Relaxed surfaces of KO6Hf6C12Ti9Rb (P-31m)

Miller indices refer to the conventional cell with roughly a = 5.5 Å, c = 33.2 Å. A slab's termination, or an adsorbate's site, needn't be the most stable one. Unless it was free, the lattice is the bulk crystal's, which may come from another functional.

A (2-1-11) slab (96 C, 48 Hf, 8 K, 48 O, 8 Rb and 72 Ti atoms), relaxed in r2SCAN with the first 140 atoms held:
280
Lattice="9.4578 0 0 4.7289 33.3377 0 0 0 29.7238" pbc="T T F"
O 1.594 1.224 12.213
O 4.729 1.222 12.243
O 7.864 1.224 12.213
O 3.141 13.605 12.334
O 6.317 13.605 12.334
O 9.458 13.607 12.314
Ti 4.729 24.246 12.289
Ti 7.881 24.245 12.289
Ti 11.034 24.245 12.289
Ti 1.578 4.96 12.529
Ti 4.729 4.96 12.533
Ti 7.879 4.96 12.529
C 4.729 27.957 12.594
C 7.881 27.956 12.594
C 11.034 27.956 12.594
C 1.576 8.611 12.83
C 4.729 8.611 12.83
C 7.882 8.611 12.83
Hf 3.157 19.182 12.783
Hf 6.301 19.182 12.783
Hf 9.458 19.182 12.791
K 7.881 32.443 12.962
K 11.034 32.443 12.962
Hf 4.729 12.367 13.134
Hf 7.886 12.367 13.142
Hf 11.03 12.367 13.142
C 6.305 22.937 13.094
C 9.458 22.937 13.095
C 12.611 22.937 13.094
C 3.153 3.593 13.331
C 6.305 3.593 13.331
C 9.458 3.592 13.331
Ti 6.307 26.589 13.396
Ti 9.458 26.589 13.392
Ti 12.608 26.589 13.396
Ti 3.153 7.303 13.636
Ti 6.305 7.303 13.636
Ti 9.458 7.303 13.636
O 4.729 17.942 13.611
O 7.87 17.944 13.591
O 11.046 17.944 13.591
O 6.322 30.325 13.711
O 9.458 30.327 13.682
O 12.593 30.325 13.711
C 3.153 11.014 13.941
C 6.305 11.014 13.941
C 9.458 11.015 13.941
Ti 4.729 21.678 13.906
Ti 7.88 21.679 13.903
Ti 11.036 21.679 13.903
Hf 1.571 2.24 14.13
Hf 4.729 2.239 14.139
Hf 7.887 2.24 14.13
C 4.729 25.33 14.204
C 7.882 25.33 14.204
C 11.034 25.33 14.204
Rb 3.153 15.663 14.323
Rb 6.305 15.663 14.323
C 1.576 5.995 14.442
C 4.729 5.995 14.442
C 7.882 5.995 14.442
Hf 4.729 29.086 14.507
Hf 7.887 29.085 14.516
Hf 11.029 29.085 14.516
Ti 1.578 9.647 14.743
Ti 4.729 9.647 14.74
Ti 7.88 9.647 14.743
C 3.153 20.311 14.705
C 6.305 20.311 14.705
C 9.458 20.311 14.705
O 3.135 1.001 14.934
O 6.322 1.001 14.934
O 9.458 0.998 14.964
O 4.729 13.383 15.035
Ti 6.305 24.022 15.01
Ti 9.458 24.022 15.01
Ti 12.61 24.022 15.01
O 7.87 13.382 15.055
O 11.046 13.382 15.055
Ti 3.15 4.736 15.25
Ti 6.307 4.736 15.25
Ti 9.458 4.736 15.254
C 6.305 27.733 15.315
C 9.458 27.734 15.315
C 12.61 27.733 15.315
Hf 4.729 18.958 15.512
Hf 7.886 18.959 15.504
Hf 11.03 18.959 15.504
C 3.153 8.388 15.552
C 6.305 8.388 15.552
C 9.458 8.388 15.551
K 6.305 32.22 15.684
K 12.61 32.22 15.684
C 4.729 22.714 15.816
C 7.882 22.714 15.815
C 11.034 22.714 15.815
Hf 3.157 12.143 15.863
Hf 6.301 12.143 15.863
Hf 9.458 12.144 15.855
C 1.576 3.369 16.052
C 4.729 3.368 16.052
C 7.881 3.369 16.052
Ti 4.729 26.366 16.113
Ti 7.879 26.365 16.117
Ti 11.036 26.365 16.117
O 3.141 17.72 16.312
O 6.317 17.72 16.312
O 9.458 17.718 16.332
Ti 1.576 7.08 16.357
Ti 4.729 7.08 16.357
Ti 7.881 7.08 16.357
O 4.729 30.104 16.403
O 7.864 30.101 16.433
O 11.051 30.101 16.433
Ti 3.151 21.455 16.624
Ti 6.307 21.455 16.624
Ti 9.458 21.455 16.627
C 1.576 10.791 16.662
C 4.729 10.791 16.662
C 7.881 10.791 16.662
Hf 3.158 2.016 16.851
Hf 6.3 2.016 16.851
Hf 9.458 2.016 16.86
C 6.305 25.107 16.925
C 9.458 25.107 16.925
C 12.611 25.107 16.925
Rb 7.881 15.439 17.044
Rb 11.034 15.439 17.044
C 3.153 5.771 17.163
C 6.305 5.771 17.163
C 9.458 5.771 17.163
Hf 6.3 28.862 17.237
Hf 9.458 28.862 17.228
Hf 12.616 28.862 17.237
C 4.729 20.087 17.426
C 7.881 20.088 17.426
C 11.034 20.088 17.426
Ti 3.151 9.423 17.464
Ti 6.307 9.423 17.464
Ti 9.458 9.423 17.461
Ti 6.309 26.844 8.264
Ti 9.458 26.842 8.262
Ti 12.607 26.844 8.264
O 9.458 30.647 8.288
O 6.311 30.68 8.315
O 12.605 30.68 8.315
C 4.729 25.698 8.831
C 7.882 25.696 8.832
C 11.033 25.696 8.832
Hf 4.729 29.644 8.968
Hf 7.893 29.635 8.963
Hf 11.023 29.635 8.963
Ti 1.591 10.008 9.597
Ti 4.729 10.015 9.596
Ti 7.867 10.008 9.597
Rb 2.689 16.177 9.575
Rb 6.769 16.177 9.575
O 7.86 13.831 9.657
O 11.056 13.831 9.657
O 4.729 13.975 9.79
Ti 6.305 24.384 9.791
Ti 9.458 24.382 9.791
Ti 12.611 24.384 9.791
C 6.303 28.114 9.821
C 9.458 28.113 9.825
C 12.612 28.114 9.821
K 6.704 32.749 9.758
K 12.212 32.749 9.758
C 9.458 8.881 10.143
C 3.153 8.871 10.154
C 6.305 8.871 10.154
Hf 3.166 12.796 10.416
Hf 6.291 12.796 10.416
Hf 9.458 12.868 10.43
C 4.729 23.112 10.424
C 7.881 23.112 10.424
C 11.034 23.112 10.424
C 1.564 3.833 10.825
C 7.894 3.833 10.825
C 4.729 3.858 10.827
Ti 4.729 26.816 10.755
Ti 7.88 26.815 10.757
Ti 11.036 26.815 10.757
O 4.729 30.498 10.842
O 7.87 30.51 10.871
O 11.046 30.51 10.871
Ti 1.576 7.51 11.106
Ti 4.729 7.506 11.106
Ti 7.881 7.51 11.106
C 4.729 11.265 11.172
C 7.887 11.272 11.157
C 11.029 11.272 11.157
Ti 3.151 21.878 11.324
Ti 6.307 21.878 11.324
Ti 9.458 21.877 11.326
Hf 3.158 2.606 11.42
Hf 6.3 2.606 11.42
Hf 9.458 2.564 11.435
C 6.305 25.522 11.511
C 9.458 25.52 11.509
C 12.611 25.522 11.511
C 3.151 6.336 11.771
C 6.306 6.336 11.771
C 9.458 6.335 11.768
Hf 6.299 29.306 11.774
Hf 9.458 29.291 11.765
Hf 12.617 29.306 11.774
C 4.729 20.475 11.91
C 7.88 20.477 11.917
C 11.036 20.477 11.917
Ti 3.155 9.902 12.108
Ti 6.303 9.902 12.108
Ti 9.458 9.905 12.099
Ti 4.729 23.803 17.588
Ti 7.882 23.805 17.587
Ti 11.034 23.805 17.587
O 1.582 0.815 17.737
O 7.876 0.815 17.737
O 4.729 0.85 17.76
O 3.12 13.126 17.773
O 6.338 13.126 17.773
O 9.458 13.154 17.781
Ti 1.575 4.487 17.89
Ti 4.729 4.487 17.898
Ti 7.883 4.487 17.89
C 4.729 27.609 17.913
C 7.877 27.599 17.875
C 11.038 27.599 17.875
C 1.577 8.057 18.216
C 4.729 8.06 18.22
C 7.881 8.057 18.216
Hf 9.458 18.764 18.248
Hf 3.162 18.732 18.259
Hf 6.296 18.732 18.259
C 6.307 22.538 18.458
C 9.458 22.541 18.458
C 12.609 22.538 18.458
Hf 7.881 11.806 18.575
Hf 11.035 11.806 18.575
Hf 4.729 11.859 18.559
C 3.155 3.152 18.842
C 6.303 3.152 18.842
C 9.458 3.157 18.828
Ti 3.152 6.886 18.884
Ti 6.306 6.886 18.884
Ti 9.458 6.889 18.883
C 9.458 10.535 19.187
C 3.173 10.556 19.185
C 6.285 10.556 19.185
O 7.877 17.617 19.235
O 11.039 17.617 19.235
Ti 4.729 21.245 19.19
Ti 7.871 21.262 19.182
Ti 11.045 21.262 19.182
O 4.729 17.641 19.27
Hf 1.56 1.643 19.623
Hf 4.729 1.579 19.626
Hf 7.898 1.643 19.623
C 1.576 5.545 19.841
C 4.729 5.536 19.849
C 7.882 5.545 19.841
C 3.154 20.037 20.082
C 6.304 20.037 20.082
C 9.458 20.049 20.123
K 6.783 31.705 20.118
K 12.132 31.705 20.118
O 9.458 0.463 20.229
O 3.127 0.609 20.375
O 6.331 0.609 20.375
Ti 3.141 4.411 20.401
Ti 6.317 4.411 20.401
Ti 9.458 4.408 20.403
Hf 4.729 18.652 21.015
Hf 7.896 18.696 20.977
Hf 11.02 18.696 20.977
Rb 7.374 15.438 21.71
Rb 11.541 15.438 21.71
O 9.458 17.591 21.782
O 3.128 17.834 21.978
O 6.33 17.834 21.978
